Relaxed structures from a DFT study of Si substituting for Al at the coincidence interface of NiAl(110) with two sheets of graphene

They can include metastable forms and reference structures, such as a clean host or a free molecule. Learned potentials proposed many of the starting structures, and made any amorphous part.

A periodic cell (Al63Ni64Si), relaxed in r2SCAN+rVV10:
128
Lattice="11.4287 0 0 0 11.4287 0 0 0 11.4287" pbc="T T T"
Ni 0.043 0.037 0.045
Ni 2.816 0.038 0.045
Ni 0.043 2.809 0.044
Ni 2.815 2.809 0.045
Ni 5.714 2.853 0.002
Ni 8.573 2.853 0.002
Ni 0 5.708 0.002
Ni 2.858 5.708 0.002
Ni 5.711 5.705 0.002
Ni 8.576 5.705 0.002
Ni 0 8.568 0.002
Ni 2.858 8.568 0.001
Ni 5.711 8.571 0.002
Ni 8.576 8.571 0.002
Ni 5.714 11.423 0.002
Ni 8.573 11.424 0.002
Si 1.429 1.424 1.431
Al 4.309 1.423 1.431
Al 7.144 1.424 1.431
Al 9.978 1.424 1.431
Al 1.429 4.304 1.431
Al 4.281 4.275 1.43
Al 7.144 4.281 1.431
Al 10.006 4.275 1.431
Al 1.429 7.138 1.431
Al 4.287 7.138 1.431
Al 7.144 7.138 1.431
Al 10.001 7.138 1.43
Al 1.429 9.972 1.43
Al 4.281 10.001 1.43
Al 7.144 9.995 1.431
Al 10.006 10.001 1.431
Ni 0.043 0.038 2.816
Ni 2.815 0.038 2.817
Ni 0.043 2.809 2.816
Ni 2.815 2.81 2.816
Ni 5.714 2.853 2.86
Ni 8.573 2.853 2.86
Ni 0.001 5.708 2.86
Ni 2.858 5.709 2.86
Ni 5.711 5.705 2.859
Ni 8.576 5.705 2.859
Ni 0 8.568 2.86
Ni 2.858 8.568 2.859
Ni 5.711 8.571 2.859
Ni 8.576 8.571 2.859
Ni 5.714 11.423 2.859
Ni 8.573 11.424 2.86
Al 1.429 1.424 4.311
Al 4.281 1.424 4.282
Al 7.144 1.424 4.288
Al 10.006 1.424 4.282
Al 1.429 4.275 4.282
Al 4.277 4.271 4.278
Al 7.143 4.281 4.287
Al 10.01 4.271 4.278
Al 1.429 7.138 4.288
Al 4.286 7.138 4.287
Al 7.144 7.138 4.285
Al 10.001 7.138 4.288
Al 1.429 10.001 4.282
Al 4.277 10.005 4.278
Al 7.144 9.995 4.287
Al 10.01 10.005 4.279
Ni 0 2.853 5.715
Ni 2.858 2.853 5.715
Ni 5.711 2.852 5.712
Ni 8.576 2.852 5.712
Ni 0.001 5.705 5.712
Ni 2.858 5.706 5.712
Ni 5.714 5.708 5.715
Ni 8.573 5.708 5.715
Ni 0.001 8.571 5.712
Ni 2.858 8.571 5.712
Ni 5.714 8.568 5.715
Ni 8.573 8.568 5.715
Ni 0 11.423 5.716
Ni 2.858 11.423 5.715
Ni 5.711 11.424 5.712
Ni 8.576 11.424 5.712
Al 1.429 1.424 7.145
Al 4.287 1.424 7.145
Al 7.144 1.424 7.145
Al 10.001 1.424 7.145
Al 1.429 4.281 7.145
Al 4.286 4.281 7.145
Al 7.144 4.278 7.145
Al 10.001 4.281 7.145
Al 1.429 7.138 7.145
Al 4.284 7.138 7.145
Al 7.144 7.138 7.145
Al 10.004 7.138 7.145
Al 1.429 9.995 7.145
Al 4.286 9.995 7.145
Al 7.144 9.998 7.145
Al 10.001 9.996 7.145
Ni 0 2.853 8.575
Ni 2.858 2.853 8.574
Ni 5.711 2.852 8.578
Ni 8.576 2.852 8.578
Ni 0.001 5.705 8.578
Ni 2.858 5.705 8.578
Ni 5.714 5.708 8.575
Ni 8.573 5.708 8.575
Ni 0.001 8.571 8.578
Ni 2.858 8.571 8.578
Ni 5.714 8.568 8.575
Ni 8.573 8.568 8.575
Ni 0 11.424 8.574
Ni 2.858 11.424 8.574
Ni 5.711 11.424 8.578
Ni 8.576 11.424 8.578
Al 1.429 1.424 9.979
Al 4.281 1.424 10.008
Al 7.144 1.424 10.002
Al 10.006 1.424 10.008
Al 1.429 4.275 10.008
Al 4.277 4.271 10.011
Al 7.144 4.281 10.002
Al 10.01 4.272 10.011
Al 1.429 7.138 10.002
Al 4.286 7.138 10.002
Al 7.144 7.138 10.005
Al 10.001 7.138 10.002
Al 1.429 10.001 10.007
Al 4.277 10.005 10.011
Al 7.144 9.995 10.002
Al 10.01 10.005 10.011

A periodic cell (Al53C80Ni54Si), relaxed in r2SCAN+rVV10 with the first 58 atoms held:
188
Lattice="8.5725 0 0 0 12.1234 0 -4.1205 0 20.717" pbc="T T T"
C -2.242 1.199 15.523
C -0.816 1.199 15.523
C 2.044 1.199 15.521
C 3.47 1.199 15.521
C -2.959 2.412 15.52
C -0.099 2.412 15.523
C 1.327 2.412 15.523
C 4.187 2.412 15.52
C -2.242 3.624 15.518
C -0.817 3.624 15.521
C 2.045 3.624 15.52
C 3.47 3.624 15.517
C -2.959 4.836 15.518
C -0.098 4.836 15.52
C 1.327 4.836 15.518
C 4.188 4.836 15.517
C -2.242 6.049 15.521
C -0.816 6.049 15.519
C 2.044 6.049 15.517
C 3.47 6.049 15.518
C -2.959 7.262 15.518
C -0.098 7.261 15.52
C 1.327 7.261 15.518
C 4.188 7.262 15.517
C -2.242 8.473 15.518
C -0.817 8.473 15.521
C 2.045 8.473 15.52
C 3.47 8.473 15.517
C -2.959 9.685 15.52
C -0.099 9.686 15.523
C 1.327 9.686 15.523
C 4.187 9.686 15.52
C -2.242 10.898 15.523
C -0.816 10.898 15.523
C 2.044 10.899 15.521
C 3.47 10.899 15.521
C -2.96 12.11 15.522
C -0.098 12.11 15.523
C 1.327 12.11 15.521
C 4.188 12.11 15.52
Al -2.02 2.006 19.077
Al 0.838 2.009 19.075
Al 3.696 2.007 19.075
Al -2.019 6.049 19.073
Al 0.839 6.049 19.079
Al 3.695 6.049 19.073
Al -2.02 10.091 19.077
Al 0.838 10.088 19.075
Al 3.696 10.09 19.075
Ni -3.449 4.03 19.255
Ni -0.593 4.028 19.253
Ni 2.267 4.027 19.254
Ni -3.449 8.068 19.255
Ni -0.593 8.07 19.253
Ni 2.267 8.07 19.254
Ni -3.45 12.11 19.255
Ni -0.588 12.11 19.254
Ni 2.263 12.11 19.255
Al 4.958 4.029 0.45
Ni 0.671 2.007 0.474
Ni 3.53 2.007 0.475
Ni 6.387 2.007 0.476
Al 2.101 4.028 0.452
Al 7.815 4.028 0.45
Ni 0.671 6.049 0.474
Ni 3.529 6.049 0.474
Ni 6.388 6.05 0.476
Al 2.101 8.069 0.452
Al 4.958 8.07 0.451
Al 7.815 8.07 0.452
Ni 0.671 10.09 0.477
Ni 3.53 10.09 0.477
Ni 6.387 10.09 0.474
Al 2.101 12.111 0.451
Al 4.958 12.11 0.453
Al 7.815 12.11 0.452
Al 2.1 2.009 2.484
Al 4.96 2.008 2.486
Al 7.813 2.008 2.486
Ni 0.668 4.029 2.465
Ni 3.533 4.029 2.465
Ni 6.387 4.029 2.468
Al 2.1 6.049 2.484
Al 4.96 6.05 2.486
Al 7.813 6.05 2.486
Ni 0.67 8.07 2.469
Ni 3.531 8.07 2.469
Ni 6.386 8.07 2.47
Al 2.101 10.091 2.485
Al 4.959 10.091 2.488
Al 7.814 10.091 2.487
Ni 0.67 12.111 2.469
Ni 3.531 12.111 2.469
Ni 6.387 12.11 2.47
Ni 0.665 2.007 4.51
Ni 3.536 2.007 4.51
Ni 6.387 2.011 4.522
Al -0.754 4.029 4.501
Al 2.1 4.029 4.487
Al 4.955 4.029 4.501
Ni 6.387 6.047 4.521
Ni 0.665 6.052 4.51
Ni 3.536 6.051 4.51
Al -0.759 8.07 4.504
Al 2.101 8.072 4.496
Al 4.96 8.07 4.504
Ni 0.673 10.091 4.513
Ni 3.528 10.091 4.513
Ni 6.387 10.091 4.52
Al -0.758 12.112 4.504
Al 2.1 12.11 4.496
Al 4.959 12.112 4.504
Al -0.749 2.012 6.546
Al 2.1 1.999 6.497
Al 4.95 2.012 6.545
Ni 0.694 4.03 6.522
Ni 3.507 4.029 6.522
Ni 6.387 4.029 6.503
Al -0.75 6.047 6.545
Al 4.951 6.047 6.545
Al 2.1 6.06 6.498
Ni 0.674 8.068 6.514
Ni 3.527 8.068 6.515
Ni 6.387 8.065 6.518
Al -0.758 10.091 6.537
Al 2.1 10.091 6.535
Al 4.959 10.091 6.537
Ni 0.675 12.114 6.515
Ni 3.526 12.114 6.515
Ni 6.387 12.118 6.518
Ni 6.387 2.017 8.449
Ni 6.387 6.043 8.448
Ni 0.666 10.092 8.45
Ni 3.535 10.092 8.449
Ni 0.742 2.073 8.453
Ni 3.46 2.072 8.452
Si 2.101 4.031 8.503
Ni 0.738 5.986 8.453
Ni 3.463 5.986 8.453
Ni 6.387 10.09 8.454
Al -0.748 0.009 8.622
Al 4.95 0.009 8.622
Al -0.765 4.029 8.616
Al 4.966 4.029 8.616
Al -0.747 8.051 8.624
Al 2.101 8.072 8.623
Al 4.948 8.051 8.625
Al 2.101 12.109 8.628
C -1.52 0.021 12.185
C 1.342 0.021 12.179
C 2.767 0.021 12.179
C 5.628 0.021 12.185
C -0.801 1.234 12.181
C 0.623 1.234 12.176
C 3.485 1.234 12.176
C 4.91 1.234 12.181
C -1.52 2.446 12.177
C 1.342 2.446 12.17
C 2.766 2.446 12.17
C 5.629 2.446 12.178
C -0.801 3.658 12.173
C 0.624 3.659 12.169
C 3.485 3.659 12.17
C 4.91 3.658 12.172
C -1.52 4.871 12.178
C 1.342 4.871 12.17
C 2.766 4.871 12.169
C 5.628 4.871 12.178
C -0.801 6.083 12.181
C 0.623 6.083 12.174
C 3.486 6.083 12.175
C 4.909 6.083 12.181
C -1.52 7.295 12.184
C 1.342 7.295 12.179
C 2.767 7.295 12.178
C 5.628 7.295 12.184
C -0.801 8.508 12.184
C 0.624 8.508 12.184
C 3.485 8.508 12.184
C 4.91 8.508 12.184
C -1.52 9.72 12.187
C 1.342 9.72 12.186
C 2.766 9.72 12.186
C 5.629 9.72 12.187
C -0.801 10.932 12.187
C 0.623 10.932 12.184
C 3.485 10.932 12.185
C 4.909 10.932 12.187

A periodic cell (Al53C80Ni54Si), relaxed in r2SCAN+rVV10 with the first 58 atoms held:
188
Lattice="8.5725 0 0 0 12.1234 0 -4.1205 0 20.717" pbc="T T T"
C -2.242 1.199 15.523
C -0.816 1.199 15.523
C 2.044 1.199 15.521
C 3.47 1.199 15.521
C -2.959 2.412 15.52
C -0.099 2.412 15.523
C 1.327 2.412 15.523
C 4.187 2.412 15.52
C -2.242 3.624 15.518
C -0.817 3.624 15.521
C 2.045 3.624 15.52
C 3.47 3.624 15.517
C -2.959 4.836 15.518
C -0.098 4.836 15.52
C 1.327 4.836 15.518
C 4.188 4.836 15.517
C -2.242 6.049 15.521
C -0.816 6.049 15.519
C 2.044 6.049 15.517
C 3.47 6.049 15.518
C -2.959 7.262 15.518
C -0.098 7.261 15.52
C 1.327 7.261 15.518
C 4.188 7.262 15.517
C -2.242 8.473 15.518
C -0.817 8.473 15.521
C 2.045 8.473 15.52
C 3.47 8.473 15.517
C -2.959 9.685 15.52
C -0.099 9.686 15.523
C 1.327 9.686 15.523
C 4.187 9.686 15.52
C -2.242 10.898 15.523
C -0.816 10.898 15.523
C 2.044 10.899 15.521
C 3.47 10.899 15.521
C -2.96 12.11 15.522
C -0.098 12.11 15.523
C 1.327 12.11 15.521
C 4.188 12.11 15.52
Al -2.02 2.006 19.077
Al 0.838 2.009 19.075
Al 3.696 2.007 19.075
Al -2.019 6.049 19.073
Al 0.839 6.049 19.079
Al 3.695 6.049 19.073
Al -2.02 10.091 19.077
Al 0.838 10.088 19.075
Al 3.696 10.09 19.075
Ni -3.449 4.03 19.255
Ni -0.593 4.028 19.253
Ni 2.267 4.027 19.254
Ni -3.449 8.068 19.255
Ni -0.593 8.07 19.253
Ni 2.267 8.07 19.254
Ni -3.45 12.11 19.255
Ni -0.588 12.11 19.254
Ni 2.263 12.11 19.255
Al 2.1 4.028 0.45
Al 7.816 4.028 0.45
Ni 0.672 2.007 0.475
Ni 3.529 2.007 0.474
Ni 6.387 2.007 0.474
Al 4.958 4.028 0.451
Ni 0.672 6.049 0.475
Ni 3.528 6.049 0.474
Ni 6.388 6.049 0.474
Al 2.1 8.07 0.452
Al 4.958 8.069 0.451
Al 7.816 8.07 0.452
Ni 0.671 10.09 0.474
Ni 3.529 10.09 0.477
Ni 6.387 10.09 0.477
Al 2.101 12.11 0.451
Al 4.958 12.11 0.453
Al 7.815 12.11 0.452
Al 2.098 2.007 2.485
Al 4.958 2.008 2.484
Al 7.817 2.007 2.486
Ni 0.672 4.028 2.467
Ni 3.525 4.028 2.464
Ni 6.39 4.028 2.464
Al 2.098 6.049 2.485
Al 4.958 6.049 2.483
Al 7.818 6.049 2.485
Ni 0.672 8.07 2.47
Ni 3.527 8.069 2.468
Ni 6.388 8.069 2.469
Al 2.099 10.09 2.487
Al 4.958 10.09 2.485
Al 7.816 10.09 2.487
Ni 0.672 12.11 2.469
Ni 3.527 12.11 2.469
Ni 6.389 12.11 2.469
Ni 0.671 2.01 4.521
Ni 3.522 2.006 4.509
Ni 6.394 2.006 4.51
Al -0.76 4.028 4.5
Al 2.103 4.028 4.5
Al 4.958 4.028 4.486
Ni 0.672 6.046 4.52
Ni 3.522 6.05 4.509
Ni 6.393 6.05 4.508
Al -0.756 8.069 4.503
Al 2.099 8.069 4.503
Al 4.958 8.072 4.495
Ni 0.672 10.09 4.519
Ni 3.53 10.09 4.512
Ni 6.386 10.09 4.513
Al -0.755 12.111 4.503
Al 2.099 12.111 4.503
Al 4.958 12.108 4.496
Al -0.764 2.01 6.545
Al 2.107 2.011 6.544
Al 4.957 1.997 6.496
Ni 0.671 4.028 6.501
Ni 3.551 4.029 6.52
Ni 6.364 4.028 6.521
Al -0.764 6.046 6.543
Al 2.107 6.046 6.545
Al 4.958 6.059 6.496
Ni 0.671 8.063 6.517
Ni 3.532 8.067 6.514
Ni 6.384 8.067 6.514
Al -0.755 10.09 6.536
Al 2.099 10.09 6.536
Al 4.957 10.09 6.534
Ni 0.672 12.116 6.518
Ni 3.531 12.113 6.514
Ni 6.384 12.113 6.514
Ni 0.674 2.014 8.449
Ni 0.668 6.042 8.45
Ni 6.32 5.984 8.449
Ni 3.521 10.091 8.448
Ni 6.393 10.089 8.448
Ni 3.595 2.071 8.451
Ni 6.319 2.073 8.45
Si 4.957 4.028 8.504
Ni 3.599 5.985 8.451
Ni 0.674 10.091 8.454
Al -0.768 0.008 8.621
Al 2.111 0.007 8.625
Al -0.748 4.027 8.615
Al 2.092 4.03 8.611
Al 2.111 8.047 8.62
Al -0.767 8.05 8.623
Al 4.958 8.073 8.626
Al 4.959 12.108 8.624
C -0.861 1.21 12.178
C 0.563 1.21 12.176
C 3.426 1.21 12.175
C 4.85 1.21 12.177
C -1.58 2.422 12.173
C 1.283 2.422 12.174
C 2.707 2.422 12.173
C 5.569 2.422 12.174
C -0.861 3.634 12.17
C 0.564 3.634 12.171
C 3.426 3.634 12.169
C 4.85 3.634 12.17
C -1.58 4.847 12.171
C 1.282 4.847 12.169
C 2.707 4.846 12.166
C 5.568 4.847 12.171
C -0.861 6.059 12.175
C 0.563 6.059 12.171
C 3.426 6.059 12.168
C 4.85 6.058 12.172
C -1.579 7.271 12.177
C 1.282 7.271 12.174
C 2.707 7.271 12.173
C 5.569 7.271 12.176
C -0.861 8.484 12.178
C 0.564 8.484 12.179
C 3.425 8.484 12.178
C 4.85 8.484 12.177
C -1.58 9.696 12.182
C 1.283 9.696 12.181
C 2.706 9.696 12.181
C 5.569 9.696 12.182
C -0.861 10.908 12.183
C 0.563 10.908 12.18
C 3.426 10.908 12.181
C 4.85 10.908 12.182
C -1.579 12.121 12.181
C 1.282 12.121 12.178
C 2.707 12.121 12.177
C 5.568 12.121 12.18

A periodic cell (Al53C80Ni54Si), relaxed in r2SCAN+rVV10 with the first 58 atoms held:
188
Lattice="8.5725 0 0 0 12.1234 0 -4.1205 0 20.717" pbc="T T T"
C -2.242 1.199 15.523
C -0.816 1.199 15.523
C 2.044 1.199 15.521
C 3.47 1.199 15.521
C -2.959 2.412 15.52
C -0.099 2.412 15.523
C 1.327 2.412 15.523
C 4.187 2.412 15.52
C -2.242 3.624 15.518
C -0.817 3.624 15.521
C 2.045 3.624 15.52
C 3.47 3.624 15.517
C -2.959 4.836 15.518
C -0.098 4.836 15.52
C 1.327 4.836 15.518
C 4.188 4.836 15.517
C -2.242 6.049 15.521
C -0.816 6.049 15.519
C 2.044 6.049 15.517
C 3.47 6.049 15.518
C -2.959 7.262 15.518
C -0.098 7.261 15.52
C 1.327 7.261 15.518
C 4.188 7.262 15.517
C -2.242 8.473 15.518
C -0.817 8.473 15.521
C 2.045 8.473 15.52
C 3.47 8.473 15.517
C -2.959 9.685 15.52
C -0.099 9.686 15.523
C 1.327 9.686 15.523
C 4.187 9.686 15.52
C -2.242 10.898 15.523
C -0.816 10.898 15.523
C 2.044 10.899 15.521
C 3.47 10.899 15.521
C -2.96 12.11 15.522
C -0.098 12.11 15.523
C 1.327 12.11 15.521
C 4.188 12.11 15.52
Al -2.02 2.006 19.077
Al 0.838 2.009 19.075
Al 3.696 2.007 19.075
Al -2.019 6.049 19.073
Al 0.839 6.049 19.079
Al 3.695 6.049 19.073
Al -2.02 10.091 19.077
Al 0.838 10.088 19.075
Al 3.696 10.09 19.075
Ni -3.449 4.03 19.255
Ni -0.593 4.028 19.253
Ni 2.267 4.027 19.254
Ni -3.449 8.068 19.255
Ni -0.593 8.07 19.253
Ni 2.267 8.07 19.254
Ni -3.45 12.11 19.255
Ni -0.588 12.11 19.254
Ni 2.263 12.11 19.255
Al 2.102 12.11 0.45
Ni 0.672 2.008 0.474
Ni 3.53 2.009 0.476
Ni 6.386 2.008 0.474
Al 2.101 4.029 0.452
Al 4.957 4.029 0.451
Al 7.816 4.028 0.452
Ni 0.672 6.049 0.476
Ni 3.529 6.049 0.474
Ni 6.387 6.049 0.477
Al 2.101 8.069 0.452
Al 4.957 8.069 0.451
Al 7.815 8.069 0.452
Ni 0.672 10.09 0.474
Ni 3.53 10.089 0.476
Ni 6.386 10.089 0.474
Al 4.957 12.11 0.451
Al 7.815 12.11 0.451
Al 2.103 2.008 2.485
Al 4.956 2.008 2.486
Al 7.815 2.008 2.484
Ni 0.674 4.028 2.469
Ni 3.529 4.029 2.469
Ni 6.385 4.029 2.468
Al 2.102 6.049 2.487
Al 4.957 6.049 2.486
Al 7.816 6.049 2.485
Ni 0.674 8.069 2.469
Ni 3.53 8.069 2.469
Ni 6.385 8.069 2.469
Al 2.103 10.089 2.485
Al 4.956 10.089 2.486
Al 7.815 10.09 2.484
Ni 0.676 12.111 2.464
Ni 3.529 12.111 2.468
Ni 6.383 12.111 2.465
Ni 0.679 2.01 4.509
Ni 3.529 2.006 4.521
Ni 6.38 2.01 4.509
Al -0.757 4.031 4.495
Al 2.102 4.029 4.503
Al 4.957 4.028 4.503
Ni 0.671 6.049 4.512
Ni 3.529 6.049 4.519
Ni 6.388 6.049 4.512
Al -0.757 8.068 4.495
Al 2.102 8.07 4.503
Al 4.957 8.07 4.503
Ni 0.679 10.088 4.509
Ni 3.529 10.093 4.521
Ni 6.38 10.089 4.509
Al -0.757 12.111 4.486
Al 2.098 12.111 4.5
Al 4.96 12.111 4.5
Al -0.756 2.018 6.496
Al 2.093 2.005 6.544
Al 4.965 2.005 6.545
Ni 0.669 4.026 6.514
Ni 3.53 4.023 6.517
Ni 6.39 4.026 6.514
Al -0.757 6.049 6.534
Al 2.102 6.049 6.537
Al 4.956 6.049 6.535
Ni 0.669 8.072 6.514
Ni 3.53 8.076 6.517
Ni 6.389 8.073 6.514
Al -0.756 10.08 6.496
Al 2.093 10.093 6.544
Al 4.965 10.093 6.545
Ni 0.65 12.111 6.521
Ni 3.528 12.111 6.502
Ni 6.409 12.111 6.521
Ni 6.455 1.946 8.45
Ni 3.528 2 8.449
Ni 0.676 6.049 8.449
Ni 6.38 6.049 8.446
Ni 3.527 10.098 8.449
Ni 0.605 1.942 8.452
Ni 3.532 6.049 8.454
Ni 0.606 10.155 8.451
Ni 6.455 10.152 8.45
Si -0.759 12.111 8.503
Al -0.757 4.03 8.626
Al 2.091 4.01 8.619
Al 4.968 4.007 8.624
Al -0.757 8.068 8.626
Al 2.091 8.088 8.62
Al 4.968 8.091 8.624
Al 2.109 12.111 8.617
Al 4.952 12.111 8.613
C -1.535 0.013 12.17
C 1.326 0.013 12.164
C 2.751 0.013 12.167
C 5.613 0.013 12.171
C -0.817 1.226 12.17
C 0.607 1.226 12.166
C 3.47 1.226 12.171
C 4.894 1.226 12.173
C -1.535 2.437 12.173
C 1.327 2.438 12.172
C 2.751 2.438 12.174
C 5.613 2.438 12.175
C -0.817 3.65 12.175
C 0.608 3.65 12.175
C 3.47 3.65 12.178
C 4.894 3.65 12.176
C -1.535 4.863 12.18
C 1.327 4.863 12.178
C 2.751 4.863 12.177
C 5.613 4.863 12.18
C -0.816 6.075 12.182
C 0.608 6.075 12.178
C 3.47 6.075 12.178
C 4.894 6.075 12.182
C -1.535 7.287 12.18
C 1.327 7.287 12.178
C 2.751 7.287 12.177
C 5.613 7.287 12.18
C -0.817 8.5 12.175
C 0.608 8.5 12.176
C 3.47 8.5 12.178
C 4.894 8.5 12.176
C -1.536 9.713 12.173
C 1.327 9.712 12.172
C 2.751 9.712 12.174
C 5.613 9.713 12.175
C -0.817 10.924 12.17
C 0.607 10.924 12.166
C 3.47 10.924 12.171
C 4.894 10.924 12.173

A periodic cell (Al53C80Ni54Si), relaxed in r2SCAN+rVV10 with the first 58 atoms held:
188
Lattice="8.5725 0 0 0 12.1234 0 -4.1205 0 20.717" pbc="T T T"
C -2.242 1.199 15.523
C -0.816 1.199 15.523
C 2.044 1.199 15.521
C 3.47 1.199 15.521
C -2.959 2.412 15.52
C -0.099 2.412 15.523
C 1.327 2.412 15.523
C 4.187 2.412 15.52
C -2.242 3.624 15.518
C -0.817 3.624 15.521
C 2.045 3.624 15.52
C 3.47 3.624 15.517
C -2.959 4.836 15.518
C -0.098 4.836 15.52
C 1.327 4.836 15.518
C 4.188 4.836 15.517
C -2.242 6.049 15.521
C -0.816 6.049 15.519
C 2.044 6.049 15.517
C 3.47 6.049 15.518
C -2.959 7.262 15.518
C -0.098 7.261 15.52
C 1.327 7.261 15.518
C 4.188 7.262 15.517
C -2.242 8.473 15.518
C -0.817 8.473 15.521
C 2.045 8.473 15.52
C 3.47 8.473 15.517
C -2.959 9.685 15.52
C -0.099 9.686 15.523
C 1.327 9.686 15.523
C 4.187 9.686 15.52
C -2.242 10.898 15.523
C -0.816 10.898 15.523
C 2.044 10.899 15.521
C 3.47 10.899 15.521
C -2.96 12.11 15.522
C -0.098 12.11 15.523
C 1.327 12.11 15.521
C 4.188 12.11 15.52
Al -2.02 2.006 19.077
Al 0.838 2.009 19.075
Al 3.696 2.007 19.075
Al -2.019 6.049 19.073
Al 0.839 6.049 19.079
Al 3.695 6.049 19.073
Al -2.02 10.091 19.077
Al 0.838 10.088 19.075
Al 3.696 10.09 19.075
Ni -3.449 4.03 19.255
Ni -0.593 4.028 19.253
Ni 2.267 4.027 19.254
Ni -3.449 8.068 19.255
Ni -0.593 8.07 19.253
Ni 2.267 8.07 19.254
Ni -3.45 12.11 19.255
Ni -0.588 12.11 19.254
Ni 2.263 12.11 19.255
Al 7.814 12.111 0.45
Ni 0.671 2.008 0.474
Ni 3.53 2.008 0.474
Ni 6.386 2.009 0.476
Al 2.101 4.028 0.452
Al 4.958 4.029 0.451
Al 7.815 4.029 0.452
Ni 0.672 6.049 0.476
Ni 3.529 6.049 0.477
Ni 6.388 6.049 0.474
Al 2.1 8.07 0.452
Al 4.958 8.069 0.451
Al 7.815 8.069 0.452
Ni 0.671 10.09 0.474
Ni 3.53 10.09 0.475
Ni 6.387 10.089 0.476
Al 2.101 12.111 0.451
Al 4.959 12.111 0.451
Al 2.101 2.008 2.484
Al 4.96 2.009 2.486
Al 7.813 2.009 2.486
Ni 0.67 4.029 2.469
Ni 3.531 4.029 2.469
Ni 6.386 4.03 2.469
Al 2.1 6.05 2.485
Al 4.959 6.05 2.487
Al 7.815 6.049 2.487
Ni 0.67 8.07 2.469
Ni 3.531 8.07 2.469
Ni 6.387 8.069 2.469
Al 2.101 10.091 2.484
Al 4.96 10.09 2.486
Al 7.813 10.09 2.486
Ni 0.668 12.111 2.464
Ni 3.533 12.111 2.465
Ni 6.387 12.111 2.468
Ni 0.665 2.011 4.509
Ni 3.536 2.01 4.509
Ni 6.387 2.006 4.521
Al -0.759 4.029 4.503
Al 2.101 4.032 4.496
Al 4.96 4.029 4.503
Ni 0.673 6.05 4.512
Ni 6.387 6.05 4.519
Ni 3.528 6.05 4.512
Al -0.759 8.071 4.503
Al 2.1 8.068 4.496
Al 4.96 8.071 4.503
Ni 0.665 10.09 4.509
Ni 3.536 10.089 4.51
Ni 6.387 10.094 4.521
Al -0.754 12.112 4.5
Al 2.1 12.112 4.486
Al 4.955 12.112 4.5
Al -0.75 2.006 6.545
Al 2.1 2.02 6.497
Al 4.95 2.006 6.545
Ni 0.674 4.027 6.514
Ni 3.527 4.027 6.514
Ni 6.387 4.024 6.518
Al -0.759 6.05 6.535
Al 2.1 6.05 6.536
Al 4.96 6.05 6.535
Ni 0.674 8.073 6.514
Ni 3.527 8.073 6.514
Ni 6.387 8.077 6.518
Al -0.749 10.094 6.545
Al 2.1 10.081 6.497
Al 4.951 10.094 6.545
Ni 0.695 12.112 6.521
Ni 3.506 12.112 6.521
Ni 6.387 12.112 6.501
Ni 6.387 2.004 8.448
Ni 0.661 6.05 8.449
Ni 3.54 6.05 8.449
Ni 6.387 10.096 8.448
Ni 0.741 1.944 8.452
Ni 3.46 1.944 8.452
Ni 6.387 6.05 8.452
Ni 0.741 10.156 8.452
Ni 3.46 10.156 8.452
Si 2.1 12.112 8.506
Al -0.747 4.008 8.624
Al 2.101 4.034 8.621
Al 4.948 4.008 8.624
Al -0.747 8.092 8.624
Al 2.101 8.066 8.622
Al 4.948 8.092 8.624
Al -0.767 12.112 8.613
Al 4.968 12.112 8.613
C -1.504 -0.001 12.176
C 1.358 -0.001 12.168
C 2.782 -0.001 12.167
C 5.644 -0.001 12.176
C -0.785 1.212 12.175
C 0.639 1.212 12.169
C 3.501 1.212 12.17
C 4.925 1.212 12.174
C -1.505 2.424 12.176
C 1.358 2.424 12.171
C 2.782 2.424 12.171
C 5.644 2.424 12.176
C -0.786 3.636 12.175
C 0.639 3.636 12.175
C 3.5 3.636 12.175
C 4.925 3.636 12.175
C -1.504 4.849 12.179
C 1.357 4.849 12.175
C 2.782 4.849 12.175
C 5.644 4.849 12.179
C -0.785 6.061 12.181
C 0.638 6.061 12.176
C 3.501 6.061 12.176
C 4.925 6.061 12.181
C -1.504 7.273 12.179
C 1.357 7.273 12.175
C 2.782 7.273 12.175
C 5.644 7.273 12.179
C -0.786 8.486 12.175
C 0.639 8.486 12.175
C 3.5 8.486 12.175
C 4.925 8.486 12.175
C -1.505 9.699 12.176
C 1.358 9.698 12.171
C 2.782 9.698 12.171
C 5.644 9.699 12.176
C -0.785 10.91 12.175
C 0.639 10.911 12.169
C 3.501 10.911 12.17
C 4.925 10.91 12.174
